Relaxed crystal structures

CsAgMnF6 (F-43m), relaxed in r2SCAN+U:
{"group": "F-43m", "cell": {"a": 8.546}, "sites": [["Cs", "4a", 0, 0, 0], ["Ag", "4c", 0.25, 0.25, 0.25], ["Mn", "4d", 0.75, 0.75, 0.75], ["F", "24g", 0.5358, 0.25, 0.25]]}

Cs2MnMoF6 (P2/c), relaxed in r2SCAN+U:
{"group": "P2/c", "cell": {"a": 6.549, "b": 10.836, "c": 5.709, "beta": 93.51}, "sites": [["Mo", "2a", 0, 0, 0], ["Mn", "2b", 0.5, 0.5, 0], ["Cs", "2e", 0, 0.6612, 0.25], ["Cs", "2f", 0.5, 0.1638, 0.25], ["F", "2e", 0, 0.1464, 0.25], ["F", "4g", 0.2579, 0.9161, 0.1561], ["F", "2f", 0.5, 0.6434, 0.25], ["F", "4g", 0.2865, 0.4276, 0.2314]]}

CsAgMnF7 (P21/m), relaxed in r2SCAN+U:
{"group": "P2_1/m", "cell": {"a": 5.611, "b": 7.58, "c": 8.191, "beta": 112.99}, "sites": [["Ag", "2a", 0, 0, 0], ["Mn", "2e", 0.5985, 0.25, 0.2194], ["Cs", "2e", 0.7024, 0.75, 0.4065], ["F", "2e", 0.9253, 0.25, 0.8974], ["F", "4f", 0.3606, 0.0794, 0.2186], ["F", "4f", 0.8301, 0.0816, 0.2288], ["F", "2e", 0.4676, 0.25, 0.9841], ["F", "2e", 0.7186, 0.25, 0.4582]]}

MnRuF8 (C2221), relaxed in r2SCAN+U:
{"group": "C222_1", "cell": {"a": 9.571, "b": 8.42, "c": 7.705}, "sites": [["Mn", "4b", 0, 0.1951, 0.25], ["Ru", "4b", 0, 0.8235, 0.25], ["F", "8c", 0.0709, 0.1671, 0.5224], ["F", "8c", 0.1185, 0.0061, 0.1937], ["F", "8c", 0.129, 0.3315, 0.1932], ["F", "8c", 0.1279, 0.6766, 0.1871]]}

K2MnF5 (C2/m), relaxed in r2SCAN+U:
{"group": "C2/m", "cell": {"a": 11.762, "b": 8.062, "c": 5.937, "beta": 94.48}, "sites": [["K", "2a", 0, 0, 0], ["K", "2b", 0, 0.5, 0], ["K", "4i", 0.241, 0, 0.507], ["Mn", "4e", 0.25, 0.25, 0], ["F", "4i", 0.2747, 0, 0.0712], ["F", "8j", 0.1337, 0.2041, 0.7804], ["F", "8j", 0.1433, 0.2611, 0.2189]]}
